Relaxed structures from a DFT study of interstitial C in Si3N4 (P63/m)

They can include metastable forms, forms that only their symmetry keeps from distorting, and reference structures, such as a clean host or a free molecule. Many lattices were held, and may come from another functional. Learned potentials proposed many of the starting structures, and made any amorphous part.

A supercell with the defect (1 C, 48 N and 36 Si atoms, charge -2), relaxed in r2SCAN:
85
Lattice="3.8027 -6.5865 -5.8122 3.8027 6.5865 -5.8122 7.6055 0 5.8122" pbc="T T T"
N 9.973 -0.212 -9.45
N 6.211 -2.006 -9.432
N 6.599 2.196 -9.425
Si 5.365 -1.495 -7.994
Si 9.989 -1.18 -7.996
Si 7.412 2.683 -7.987
N 5.257 0.228 -7.947
N 9.846 -0.249 -6.598
Si 7.827 -2.672 -6.527
N 6.218 -1.982 -6.544
Si 5.215 1.169 -6.516
Si 9.804 1.464 -6.529
N 6.61 2.199 -6.522
N 5.168 -4.613 -5.091
Si 3.576 -3.913 -5.078
N 11.387 -2.255 -5.11
N 3.802 -2.189 -5.083
N 8.657 -2.231 -5.097
Si 12.97 -1.576 -5.089
Si 5.403 -1.523 -5.085
N 5.235 0.203 -5.077
C 12.623 0.222 -5.103
N 9.024 2.002 -5.092
Si 7.448 2.67 -5.072
N 4.811 4.418 -5.08
N 7.605 4.402 -5.08
Si 6.218 5.433 -5.082
Si 10.078 -1.047 -4.987
N 11.232 0.208 -4.538
N 7.591 -4.402 -3.665
Si 9.985 1.363 -3.728
Si 6.005 -5.071 -3.631
Si 7.837 -2.678 -3.643
N 6.239 -1.975 -3.63
N 2.399 -0.2 -3.625
Si 5.208 1.161 -3.637
Si 12.736 1.202 -3.589
N 3.809 2.18 -3.642
N 6.61 2.175 -3.635
Si 3.996 3.896 -3.633
N 9.329 -0.279 -3.485
N 11.439 2.335 -3.478
N 5.185 -4.602 -2.185
Si 11.182 -3.874 -2.202
N 3.813 -2.18 -2.166
N 11.357 -2.144 -2.203
Si 5.409 -1.517 -2.182
Si 9.877 -1.161 -2.161
Si 2.441 -1.132 -2.164
N 5.207 0.204 -2.196
N 9.057 2.025 -2.199
Si 7.466 2.652 -2.193
N 4.808 4.365 -2.198
N 7.596 4.391 -2.19
Si 9.178 5.084 -2.178
N 8.621 -2.337 -2.123
Si 8.966 -5.392 -0.795
Si 5.182 1.164 -0.755
Si 9.825 1.533 -0.756
N 6.609 2.132 -0.76
N 3.796 2.194 -0.754
N 7.565 -4.399 -0.749
N 10.4 -4.406 -0.742
Si 7.782 -2.713 -0.694
N 6.231 -1.943 -0.719
N 2.404 -0.187 -0.714
N 9.97 -0.204 -0.708
Si 2.204 1.537 -0.731
N 11.433 2.196 -0.682
Si 11.621 3.914 -0.726
N 10.042 4.619 -0.736
N 8.612 -2.16 0.741
Si 5.388 -1.498 0.726
Si 10.021 -1.15 0.731
N 5.193 0.22 0.692
N 8.987 1.961 0.719
Si 7.388 2.652 0.7
Si 5.173 1.161 2.142
Si 7.807 -2.594 2.219
N 6.232 -1.888 2.178
Si 9.815 1.525 2.17
N 6.591 2.154 2.163
N 5.195 0.222 3.58
N 8.971 1.988 3.623
N 8.628 -2.098 3.665

A supercell with the defect (1 C, 48 N and 36 Si atoms, charge -2), relaxed in HSE06:
85
Lattice="3.8027 -6.5865 -5.8122 3.8027 6.5865 -5.8122 7.6055 0 5.8122" pbc="T T T"
N 9.976 -0.212 -9.453
N 6.212 -2.003 -9.434
N 6.607 2.196 -9.424
Si 5.365 -1.495 -7.995
Si 9.988 -1.182 -8.001
Si 7.416 2.684 -7.984
N 5.251 0.229 -7.948
N 9.837 -0.253 -6.604
Si 7.828 -2.672 -6.528
N 6.219 -1.981 -6.546
Si 5.212 1.169 -6.515
Si 9.807 1.459 -6.524
N 6.61 2.197 -6.523
N 5.17 -4.612 -5.089
Si 3.58 -3.91 -5.079
N 11.384 -2.252 -5.107
N 3.803 -2.189 -5.082
N 8.656 -2.231 -5.097
Si 12.966 -1.574 -5.088
Si 5.404 -1.523 -5.086
N 5.233 0.203 -5.076
C 12.603 0.227 -5.096
N 9.023 1.999 -5.09
Si 7.447 2.669 -5.072
N 4.812 4.418 -5.08
N 7.605 4.401 -5.082
Si 6.219 5.433 -5.084
Si 10.074 -1.045 -4.991
N 11.219 0.22 -4.565
N 7.592 -4.4 -3.665
Si 9.991 1.354 -3.733
Si 6.007 -5.069 -3.629
Si 7.84 -2.676 -3.642
N 6.239 -1.974 -3.631
N 2.398 -0.2 -3.625
Si 5.207 1.161 -3.636
Si 12.747 1.209 -3.585
N 3.808 2.179 -3.642
N 6.608 2.175 -3.636
Si 3.996 3.895 -3.635
N 9.334 -0.287 -3.487
N 11.441 2.33 -3.476
N 5.188 -4.602 -2.181
Si 11.182 -3.872 -2.202
N 3.814 -2.179 -2.166
N 11.358 -2.144 -2.203
Si 5.409 -1.517 -2.182
Si 9.88 -1.162 -2.161
Si 2.442 -1.132 -2.165
N 5.208 0.204 -2.194
N 9.056 2.019 -2.201
Si 7.467 2.651 -2.194
N 4.807 4.363 -2.2
N 7.596 4.39 -2.192
Si 9.178 5.084 -2.178
N 8.622 -2.336 -2.121
Si 8.966 -5.389 -0.794
N 7.565 -4.398 -0.753
Si 5.182 1.164 -0.753
Si 9.823 1.533 -0.756
N 6.608 2.135 -0.76
N 3.796 2.194 -0.754
N 10.402 -4.406 -0.741
Si 7.783 -2.713 -0.693
N 6.232 -1.942 -0.719
N 2.404 -0.187 -0.716
N 9.971 -0.205 -0.708
Si 2.206 1.538 -0.731
N 11.432 2.198 -0.679
Si 11.62 3.914 -0.724
N 10.041 4.622 -0.734
N 8.614 -2.163 0.743
Si 5.388 -1.5 0.727
Si 10.021 -1.15 0.731
N 5.196 0.22 0.694
N 8.985 1.963 0.72
Si 7.386 2.655 0.701
Si 5.173 1.162 2.144
Si 7.807 -2.598 2.221
N 6.232 -1.89 2.179
Si 9.814 1.526 2.17
N 6.591 2.156 2.164
N 5.198 0.223 3.583
N 8.971 1.989 3.624
N 8.629 -2.102 3.666

A supercell with the defect (1 C, 48 N and 36 Si atoms, charge -2), relaxed in PBEsol:
85
Lattice="3.8027 -6.5865 -5.8122 3.8027 6.5865 -5.8122 7.6055 0 5.8122" pbc="T T T"
N 6.218 -2.018 -9.434
N 9.977 -0.199 -9.448
N 6.593 2.195 -9.423
Si 5.372 -1.507 -7.996
Si 9.996 -1.171 -7.998
Si 7.402 2.687 -7.983
N 5.262 0.218 -7.947
N 9.833 -0.245 -6.593
Si 7.84 -2.676 -6.532
N 6.226 -1.994 -6.546
Si 5.209 1.159 -6.515
Si 9.799 1.471 -6.521
N 6.599 2.199 -6.52
N 5.161 -4.6 -5.088
Si 3.564 -3.909 -5.078
N 11.377 -2.251 -5.112
N 3.803 -2.188 -5.084
N 8.673 -2.24 -5.1
Si 12.969 -1.588 -5.088
Si 5.411 -1.538 -5.086
N 5.232 0.189 -5.078
C 12.602 0.211 -5.095
N 9.021 2.02 -5.086
Si 7.435 2.675 -5.069
N 4.824 4.423 -5.081
N 7.605 4.404 -5.081
Si 6.228 5.448 -5.083
Si 10.066 -1.045 -4.986
N 11.223 0.211 -4.537
N 7.592 -4.4 -3.666
Si 9.978 1.369 -3.725
Si 6.001 -5.055 -3.628
Si 7.855 -2.679 -3.641
N 6.251 -1.985 -3.631
N 2.402 -0.185 -3.627
Si 5.199 1.149 -3.638
Si 12.736 1.198 -3.583
N 3.809 2.179 -3.644
N 6.597 2.172 -3.635
Si 4.011 3.893 -3.637
N 9.294 -0.274 -3.493
N 11.438 2.333 -3.465
N 5.182 -4.59 -2.178
Si 11.165 -3.867 -2.203
N 3.816 -2.178 -2.165
N 11.357 -2.138 -2.207
Si 5.417 -1.532 -2.182
Si 2.454 -1.116 -2.165
Si 9.885 -1.147 -2.169
N 5.2 0.19 -2.198
N 9.056 2.037 -2.21
Si 7.454 2.651 -2.195
N 4.821 4.363 -2.201
N 7.595 4.389 -2.191
Si 9.184 5.069 -2.177
N 8.647 -2.351 -2.122
Si 8.961 -5.406 -0.794
Si 5.171 1.151 -0.757
Si 9.821 1.549 -0.759
N 6.6 2.123 -0.763
N 3.795 2.194 -0.758
N 7.566 -4.404 -0.746
N 10.392 -4.412 -0.74
Si 7.8 -2.719 -0.691
N 6.247 -1.948 -0.72
N 2.408 -0.171 -0.714
N 9.973 -0.19 -0.714
Si 2.197 1.554 -0.732
N 11.435 2.197 -0.677
Si 11.636 3.914 -0.726
N 10.05 4.613 -0.733
N 8.63 -2.162 0.741
Si 5.395 -1.513 0.725
Si 10.031 -1.136 0.728
N 5.186 0.207 0.69
N 8.979 1.975 0.714
Si 7.371 2.654 0.698
Si 5.164 1.149 2.142
Si 7.822 -2.593 2.221
N 6.244 -1.892 2.178
Si 9.808 1.543 2.168
N 6.581 2.147 2.162
N 5.189 0.208 3.58
N 8.96 2.003 3.622
N 8.642 -2.092 3.665

A supercell with the defect (1 C, 48 N and 36 Si atoms, charge -2), relaxed in RPBE:
85
Lattice="3.8027 -6.5865 -5.8122 3.8027 6.5865 -5.8122 7.6055 0 5.8122" pbc="T T T"
N 6.219 -2.013 -9.434
N 9.97 -0.201 -9.447
N 6.594 2.191 -9.424
Si 5.372 -1.505 -7.996
Si 9.992 -1.17 -7.995
Si 7.402 2.685 -7.985
N 5.271 0.219 -7.945
N 9.821 -0.244 -6.591
Si 7.838 -2.676 -6.532
N 6.227 -1.991 -6.546
Si 5.212 1.16 -6.514
Si 9.798 1.471 -6.522
N 6.603 2.198 -6.52
N 5.16 -4.605 -5.088
Si 3.565 -3.911 -5.078
N 11.378 -2.254 -5.115
N 3.803 -2.188 -5.085
N 8.672 -2.243 -5.1
Si 12.97 -1.587 -5.088
Si 5.411 -1.536 -5.086
N 5.238 0.191 -5.077
C 12.619 0.211 -5.096
N 9.023 2.024 -5.086
Si 7.437 2.675 -5.07
N 4.82 4.427 -5.081
N 7.605 4.405 -5.08
Si 6.225 5.447 -5.082
Si 10.064 -1.046 -4.985
N 11.227 0.204 -4.526
N 7.591 -4.403 -3.666
Si 9.977 1.371 -3.724
Si 5.999 -5.059 -3.629
Si 7.853 -2.681 -3.642
N 6.252 -1.981 -3.631
N 2.399 -0.187 -3.628
Si 5.202 1.15 -3.638
Si 12.735 1.195 -3.584
N 3.809 2.179 -3.644
N 6.601 2.17 -3.635
Si 4.008 3.895 -3.637
N 9.278 -0.27 -3.495
N 11.439 2.336 -3.465
N 5.181 -4.592 -2.179
Si 11.167 -3.868 -2.203
N 3.816 -2.179 -2.166
N 11.356 -2.136 -2.21
Si 5.418 -1.529 -2.183
Si 2.452 -1.117 -2.166
Si 9.881 -1.145 -2.174
N 5.204 0.191 -2.199
N 9.058 2.041 -2.208
Si 7.456 2.652 -2.193
N 4.818 4.364 -2.201
N 7.593 4.391 -2.19
Si 9.184 5.071 -2.177
N 8.645 -2.351 -2.123
Si 8.964 -5.406 -0.792
Si 5.174 1.151 -0.757
Si 9.822 1.548 -0.758
N 6.604 2.117 -0.763
N 3.795 2.192 -0.758
N 7.566 -4.404 -0.746
N 10.396 -4.416 -0.74
Si 7.799 -2.718 -0.692
N 6.249 -1.942 -0.721
N 2.404 -0.173 -0.714
N 9.969 -0.191 -0.717
Si 2.196 1.551 -0.732
N 11.436 2.197 -0.676
Si 11.634 3.915 -0.726
N 10.051 4.617 -0.734
N 8.627 -2.159 0.74
Si 5.396 -1.51 0.725
Si 10.029 -1.137 0.726
N 5.189 0.208 0.691
N 8.979 1.97 0.715
Si 7.374 2.65 0.698
Si 5.166 1.149 2.143
Si 7.821 -2.591 2.22
N 6.245 -1.886 2.178
Si 9.808 1.54 2.169
N 6.586 2.142 2.163
N 5.191 0.209 3.583
N 8.96 1.999 3.622
N 8.638 -2.088 3.665
